Relaxed structures from a DFT study of CH3F adsorbed on Si-terminated MnP-type RhSi(011) (axes b < a < c)

They can include metastable forms and reference structures, such as a clean host or a free molecule. Learned potentials proposed many of the starting structures, and made any amorphous part.

A slab (CFH3Rh48Si48), relaxed in rev-vdW-DF2 with the first 48 atoms held:
101
Lattice="13.2151 0 0 -5.5688 11.9845 0 0 0 25" pbc="T T F"
Si 12.645 1.027 6
Si 5.431 1.414 6
Si 7.949 4.023 6
Si 0.735 4.41 6
Si 3.253 7.019 6
Si 9.255 7.406 6
Si -1.443 10.016 6
Si 4.559 10.403 6
Rh 10.353 0.718 6.726
Rh 1.421 2.201 6.726
Rh 5.657 3.714 6.726
Rh 9.94 5.197 6.726
Rh 0.961 6.71 6.726
Rh 5.244 8.194 6.726
Rh -3.735 9.707 6.726
Rh 0.548 11.19 6.726
Rh 3.475 0.243 6.992
Rh 7.711 1.756 6.992
Rh -1.221 3.239 6.992
Rh 3.015 4.752 6.992
Rh 7.298 6.235 6.992
Rh -1.681 7.748 6.992
Rh 2.602 9.231 6.992
Rh 6.838 10.744 6.992
Si 3.701 2.543 7.718
Si 9.702 2.93 7.718
Si -0.995 5.539 7.718
Si 5.006 5.926 7.718
Si 7.524 8.535 7.718
Si 0.31 8.922 7.718
Si 2.828 11.531 7.718
Si -4.386 11.918 7.718
Si 0.161 2.173 8.795
Si 6.162 2.559 8.795
Si 8.68 5.169 8.795
Si 1.466 5.556 8.795
Si 3.984 8.165 8.795
Si -3.23 8.552 8.795
Si -0.712 11.161 8.795
Si 5.289 11.548 8.795
Rh 6.848 0.35 9.521
Rh 11.084 1.863 9.521
Rh 2.152 3.346 9.521
Rh 6.388 4.859 9.521
Rh -2.544 6.343 9.521
Rh 1.692 7.856 9.521
Rh 5.975 9.339 9.521
Rh -3.004 10.852 9.521
Rh 4.223 1.396 9.727
Rh 8.442 2.92 9.731
Rh -0.472 4.392 9.731
Rh 3.745 5.916 9.731
Rh 8.046 7.387 9.73
Rh -0.95 8.912 9.733
Rh 3.35 10.384 9.731
Rh 7.568 11.909 9.73
Si 9.125 0.709 10.484
Si 1.931 1.085 10.481
Si 4.43 3.704 10.484
Si 10.449 4.08 10.483
Si -0.267 6.702 10.484
Si 5.753 7.076 10.486
Si 8.251 9.7 10.477
Si 1.057 10.073 10.482
Si 5.621 0.474 11.662
Si 11.712 0.8 11.666
Si 0.928 3.468 11.667
Si 7.016 3.801 11.665
Si 9.445 6.462 11.663
Si 2.322 6.794 11.664
Si 4.75 9.461 11.665
Si -2.38 9.796 11.671
Rh 3.323 0.181 12.255
Rh 7.717 1.589 12.268
Rh -1.374 3.172 12.264
Rh 3.02 4.582 12.268
Rh 7.144 6.17 12.268
Rh -1.677 7.582 12.272
Rh 2.448 9.166 12.265
Rh 6.844 10.572 12.264
Rh 0.721 1.172 12.501
Rh 5.023 2.65 12.505
Rh 9.243 4.172 12.505
Rh 0.326 5.645 12.504
Rh 4.546 7.17 12.507
Rh 8.843 8.638 12.487
Rh -0.151 10.165 12.507
Rh 4.149 11.637 12.505
Si 9.945 1.959 13.043
Si 2.719 2.345 13.049
Si 5.248 4.955 13.044
Si -1.977 5.348 13.043
Si 0.553 7.951 13.041
Si 1.845 11.342 13.043
Si 6.544 8.348 13.052
Si -4.149 10.949 13.059
H -1.694 10.758 15.296
H -2.455 9.121 15.384
F -3.742 10.716 15.363
C -2.486 10.152 15.757
H -2.456 10.2 16.851

A slab (CFH3Rh48Si48), relaxed in rev-vdW-DF2 with the first 48 atoms held:
101
Lattice="13.2151 0 0 -5.5688 11.9845 0 0 0 25" pbc="T T F"
Si 12.645 1.027 6
Si 5.431 1.414 6
Si 7.949 4.023 6
Si 0.735 4.41 6
Si 3.253 7.019 6
Si 9.255 7.406 6
Si -1.443 10.016 6
Si 4.559 10.403 6
Rh 10.353 0.718 6.726
Rh 1.421 2.201 6.726
Rh 5.657 3.714 6.726
Rh 9.94 5.197 6.726
Rh 0.961 6.71 6.726
Rh 5.244 8.194 6.726
Rh -3.735 9.707 6.726
Rh 0.548 11.19 6.726
Rh 3.475 0.243 6.992
Rh 7.711 1.756 6.992
Rh -1.221 3.239 6.992
Rh 3.015 4.752 6.992
Rh 7.298 6.235 6.992
Rh -1.681 7.748 6.992
Rh 2.602 9.231 6.992
Rh 6.838 10.744 6.992
Si 3.701 2.543 7.718
Si 9.702 2.93 7.718
Si -0.995 5.539 7.718
Si 5.006 5.926 7.718
Si 7.524 8.535 7.718
Si 0.31 8.922 7.718
Si 2.828 11.531 7.718
Si -4.386 11.918 7.718
Si 0.161 2.173 8.795
Si 6.162 2.559 8.795
Si 8.68 5.169 8.795
Si 1.466 5.556 8.795
Si 3.984 8.165 8.795
Si -3.23 8.552 8.795
Si -0.712 11.161 8.795
Si 5.289 11.548 8.795
Rh 6.848 0.35 9.521
Rh 11.084 1.863 9.521
Rh 2.152 3.346 9.521
Rh 6.388 4.859 9.521
Rh -2.544 6.343 9.521
Rh 1.692 7.856 9.521
Rh 5.975 9.339 9.521
Rh -3.004 10.852 9.521
Rh 4.223 1.396 9.731
Rh 8.441 2.92 9.73
Rh -0.472 4.392 9.73
Rh 3.746 5.917 9.731
Rh 8.046 7.388 9.733
Rh -0.95 8.913 9.727
Rh 3.35 10.384 9.731
Rh 7.569 11.908 9.731
Si 9.125 0.709 10.486
Si 1.93 1.084 10.484
Si 4.429 3.705 10.483
Si 10.452 4.08 10.476
Si -0.266 6.702 10.481
Si 5.754 7.076 10.484
Si 8.253 9.698 10.482
Si 1.056 10.072 10.484
Si 5.622 0.474 11.665
Si 11.71 0.804 11.665
Si 0.923 3.468 11.666
Si 7.013 3.798 11.663
Si 9.45 6.464 11.67
Si 2.317 6.797 11.667
Si 4.746 9.463 11.664
Si -2.375 9.791 11.662
Rh 3.321 0.177 12.268
Rh 7.718 1.589 12.268
Rh -1.379 3.172 12.264
Rh 3.019 4.585 12.264
Rh 7.147 6.168 12.273
Rh -1.673 7.584 12.255
Rh 2.446 9.164 12.268
Rh 6.844 10.577 12.265
Rh 0.722 1.175 12.505
Rh 5.021 2.65 12.505
Rh 9.24 4.169 12.487
Rh 0.323 5.641 12.501
Rh 4.545 7.168 12.504
Rh 8.845 8.641 12.507
Rh -0.15 10.166 12.505
Rh 4.15 11.638 12.507
Si 2.718 2.353 13.043
Si 5.247 4.955 13.043
Si 0.544 7.948 13.049
Si 6.541 8.346 13.04
Si -4.143 10.947 13.043
Si 1.846 11.341 13.044
Si 9.945 1.962 13.052
Si -1.974 5.345 13.059
H -3.196 7.486 15.285
F -2.36 5.616 15.361
H 8.863 6.099 15.381
C 9.809 6.514 15.751
H 9.84 6.566 16.845

A slab (CFH3Rh48Si48), relaxed in rev-vdW-DF2 with the first 48 atoms held:
101
Lattice="13.2151 0 0 -5.5688 11.9845 0 0 0 25" pbc="T T F"
Si 12.645 1.027 6
Si 5.431 1.414 6
Si 7.949 4.023 6
Si 0.735 4.41 6
Si 3.253 7.019 6
Si 9.255 7.406 6
Si -1.443 10.016 6
Si 4.559 10.403 6
Rh 10.353 0.718 6.726
Rh 1.421 2.201 6.726
Rh 5.657 3.714 6.726
Rh 9.94 5.197 6.726
Rh 0.961 6.71 6.726
Rh 5.244 8.194 6.726
Rh -3.735 9.707 6.726
Rh 0.548 11.19 6.726
Rh 3.475 0.243 6.992
Rh 7.711 1.756 6.992
Rh -1.221 3.239 6.992
Rh 3.015 4.752 6.992
Rh 7.298 6.235 6.992
Rh -1.681 7.748 6.992
Rh 2.602 9.231 6.992
Rh 6.838 10.744 6.992
Si 3.701 2.543 7.718
Si 9.702 2.93 7.718
Si -0.995 5.539 7.718
Si 5.006 5.926 7.718
Si 7.524 8.535 7.718
Si 0.31 8.922 7.718
Si 2.828 11.531 7.718
Si -4.386 11.918 7.718
Si 0.161 2.173 8.795
Si 6.162 2.559 8.795
Si 8.68 5.169 8.795
Si 1.466 5.556 8.795
Si 3.984 8.165 8.795
Si -3.23 8.552 8.795
Si -0.712 11.161 8.795
Si 5.289 11.548 8.795
Rh 6.848 0.35 9.521
Rh 11.084 1.863 9.521
Rh 2.152 3.346 9.521
Rh 6.388 4.859 9.521
Rh -2.544 6.343 9.521
Rh 1.692 7.856 9.521
Rh 5.975 9.339 9.521
Rh -3.004 10.852 9.521
Rh 4.223 1.396 9.727
Rh 8.442 2.92 9.731
Rh -0.472 4.392 9.731
Rh 3.745 5.916 9.731
Rh 8.046 7.387 9.73
Rh -0.95 8.912 9.733
Rh 3.35 10.384 9.731
Rh 7.568 11.909 9.73
Si 9.125 0.709 10.484
Si 1.931 1.085 10.481
Si 4.43 3.704 10.484
Si 10.449 4.08 10.483
Si -0.267 6.702 10.484
Si 5.753 7.076 10.486
Si 8.251 9.7 10.476
Si 1.057 10.073 10.482
Si 5.621 0.474 11.662
Si 11.712 0.8 11.666
Si 0.928 3.467 11.667
Si 7.016 3.8 11.665
Si 9.445 6.462 11.662
Si 2.322 6.794 11.664
Si 4.75 9.46 11.665
Si -2.38 9.796 11.67
Rh 3.323 0.181 12.255
Rh 7.717 1.589 12.268
Rh -1.374 3.172 12.264
Rh 3.02 4.582 12.268
Rh 7.144 6.17 12.268
Rh -1.677 7.582 12.272
Rh 2.448 9.166 12.265
Rh 6.844 10.572 12.264
Rh 0.721 1.172 12.501
Rh 5.023 2.65 12.505
Rh 9.243 4.172 12.505
Rh 0.326 5.645 12.504
Rh 4.546 7.17 12.507
Rh 8.843 8.638 12.487
Rh -0.151 10.165 12.508
Rh 4.149 11.636 12.505
Si 9.945 1.958 13.043
Si 2.719 2.345 13.049
Si 5.248 4.955 13.044
Si -1.977 5.348 13.043
Si 0.553 7.951 13.04
Si 1.845 11.342 13.043
Si 6.544 8.348 13.052
Si -4.149 10.949 13.059
H -2.519 9.061 15.337
H -1.688 10.666 15.314
F -3.736 10.71 15.362
C -2.509 10.079 15.746
H -2.488 10.085 16.841

A slab (CFH3Rh48Si48), relaxed in rev-vdW-DF2 with the first 48 atoms held:
101
Lattice="13.2151 0 0 -5.5688 11.9845 0 0 0 25" pbc="T T F"
Si 12.645 1.027 6
Si 5.431 1.414 6
Si 7.949 4.023 6
Si 0.735 4.41 6
Si 3.253 7.019 6
Si 9.255 7.406 6
Si -1.443 10.016 6
Si 4.559 10.403 6
Rh 10.353 0.718 6.726
Rh 1.421 2.201 6.726
Rh 5.657 3.714 6.726
Rh 9.94 5.197 6.726
Rh 0.961 6.71 6.726
Rh 5.244 8.194 6.726
Rh -3.735 9.707 6.726
Rh 0.548 11.19 6.726
Rh 3.475 0.243 6.992
Rh 7.711 1.756 6.992
Rh -1.221 3.239 6.992
Rh 3.015 4.752 6.992
Rh 7.298 6.235 6.992
Rh -1.681 7.748 6.992
Rh 2.602 9.231 6.992
Rh 6.838 10.744 6.992
Si 3.701 2.543 7.718
Si 9.702 2.93 7.718
Si -0.995 5.539 7.718
Si 5.006 5.926 7.718
Si 7.524 8.535 7.718
Si 0.31 8.922 7.718
Si 2.828 11.531 7.718
Si -4.386 11.918 7.718
Si 0.161 2.173 8.795
Si 6.162 2.559 8.795
Si 8.68 5.169 8.795
Si 1.466 5.556 8.795
Si 3.984 8.165 8.795
Si -3.23 8.552 8.795
Si -0.712 11.161 8.795
Si 5.289 11.548 8.795
Rh 6.848 0.35 9.521
Rh 11.084 1.863 9.521
Rh 2.152 3.346 9.521
Rh 6.388 4.859 9.521
Rh -2.544 6.343 9.521
Rh 1.692 7.856 9.521
Rh 5.975 9.339 9.521
Rh -3.004 10.852 9.521
Rh 4.223 1.396 9.733
Rh 8.442 2.92 9.727
Rh -0.473 4.391 9.732
Rh 3.746 5.916 9.731
Rh 8.046 7.388 9.731
Rh -0.951 8.912 9.73
Rh 3.352 10.384 9.73
Rh 7.569 11.909 9.731
Si 9.126 0.71 10.481
Si 1.931 1.084 10.484
Si 4.43 3.706 10.482
Si 10.448 4.08 10.484
Si -0.267 6.701 10.486
Si 5.753 7.076 10.484
Si 8.252 9.698 10.483
Si 1.06 10.072 10.477
Si 5.627 0.472 11.67
Si 11.709 0.805 11.667
Si 0.923 3.47 11.664
Si 7.017 3.799 11.662
Si 9.446 6.466 11.665
Si 2.318 6.796 11.665
Si 4.746 9.46 11.666
Si -2.379 9.791 11.663
Rh 3.323 0.176 12.273
Rh 7.719 1.592 12.255
Rh -1.377 3.172 12.268
Rh 3.021 4.585 12.265
Rh 7.144 6.17 12.268
Rh -1.674 7.581 12.268
Rh 2.444 9.164 12.264
Rh 6.842 10.577 12.263
Rh 0.722 1.176 12.504
Rh 5.022 2.649 12.507
Rh 9.242 4.174 12.505
Rh 0.327 5.646 12.507
Rh 4.545 7.168 12.505
Rh 8.844 8.642 12.505
Rh -0.152 10.162 12.487
Rh 4.146 11.634 12.501
Si 9.936 1.956 13.049
Si 2.718 2.354 13.04
Si 5.249 4.955 13.043
Si -1.977 5.349 13.044
Si 6.541 8.346 13.043
Si -4.145 10.947 13.043
Si 0.554 7.954 13.052
Si 1.849 11.337 13.059
H 6.176 1.488 15.298
H 5.037 0.086 15.366
F 1.466 11.612 15.362
C 5.974 0.508 15.751
H 5.992 0.548 16.845

A slab (CFH3Rh48Si48), relaxed in rev-vdW-DF2 with the first 48 atoms held:
101
Lattice="13.2151 0 0 -5.5688 11.9845 0 0 0 25" pbc="T T F"
Si 12.645 1.027 6
Si 5.431 1.414 6
Si 7.949 4.023 6
Si 0.735 4.41 6
Si 3.253 7.019 6
Si 9.255 7.406 6
Si -1.443 10.016 6
Si 4.559 10.403 6
Rh 10.353 0.718 6.726
Rh 1.421 2.201 6.726
Rh 5.657 3.714 6.726
Rh 9.94 5.197 6.726
Rh 0.961 6.71 6.726
Rh 5.244 8.194 6.726
Rh -3.735 9.707 6.726
Rh 0.548 11.19 6.726
Rh 3.475 0.243 6.992
Rh 7.711 1.756 6.992
Rh -1.221 3.239 6.992
Rh 3.015 4.752 6.992
Rh 7.298 6.235 6.992
Rh -1.681 7.748 6.992
Rh 2.602 9.231 6.992
Rh 6.838 10.744 6.992
Si 3.701 2.543 7.718
Si 9.702 2.93 7.718
Si -0.995 5.539 7.718
Si 5.006 5.926 7.718
Si 7.524 8.535 7.718
Si 0.31 8.922 7.718
Si 2.828 11.531 7.718
Si -4.386 11.918 7.718
Si 0.161 2.173 8.795
Si 6.162 2.559 8.795
Si 8.68 5.169 8.795
Si 1.466 5.556 8.795
Si 3.984 8.165 8.795
Si -3.23 8.552 8.795
Si -0.712 11.161 8.795
Si 5.289 11.548 8.795
Rh 6.848 0.35 9.521
Rh 11.084 1.863 9.521
Rh 2.152 3.346 9.521
Rh 6.388 4.859 9.521
Rh -2.544 6.343 9.521
Rh 1.692 7.856 9.521
Rh 5.975 9.339 9.521
Rh -3.004 10.852 9.521
Rh 4.223 1.395 9.73
Rh 8.442 2.92 9.731
Rh -0.474 4.392 9.732
Rh 3.746 5.917 9.73
Rh 8.048 7.389 9.728
Rh -0.95 8.912 9.731
Rh 3.35 10.384 9.732
Rh 7.569 11.908 9.732
Si 9.126 0.709 10.484
Si 1.93 1.085 10.485
Si 4.43 3.704 10.479
Si 10.448 4.081 10.485
Si -0.267 6.702 10.483
Si 5.758 7.076 10.476
Si 8.253 9.697 10.485
Si 1.057 10.072 10.484
Si 5.622 0.474 11.663
Si 11.713 0.803 11.665
Si 0.924 3.468 11.664
Si 7.015 3.802 11.669
Si 9.442 6.466 11.664
Si 2.315 6.794 11.664
Si 4.75 9.465 11.666
Si -2.376 9.793 11.664
Rh 3.322 0.18 12.267
Rh 7.717 1.59 12.266
Rh -1.376 3.174 12.268
Rh 3.018 4.581 12.258
Rh 7.142 6.173 12.259
Rh -1.675 7.582 12.266
Rh 2.449 9.164 12.268
Rh 6.843 10.576 12.269
Rh 0.722 1.178 12.506
Rh 5.021 2.652 12.499
Rh 9.241 4.174 12.509
Rh 0.325 5.645 12.507
Rh 4.541 7.167 12.489
Rh 8.846 8.643 12.505
Rh -0.149 10.166 12.506
Rh 4.149 11.639 12.506
Si 9.944 1.96 13.045
Si 2.719 2.357 13.05
Si -1.979 5.351 13.044
Si 0.55 7.952 13.045
Si 6.54 8.34 13.045
Si -4.144 10.949 13.044
Si 1.847 11.343 13.042
Si 5.243 4.958 13.052
F 5.106 5.01 15.483
H 3.085 5.335 15.546
H 4.13 6.805 15.635
C 4.001 5.767 15.97
H 4.023 5.688 17.062
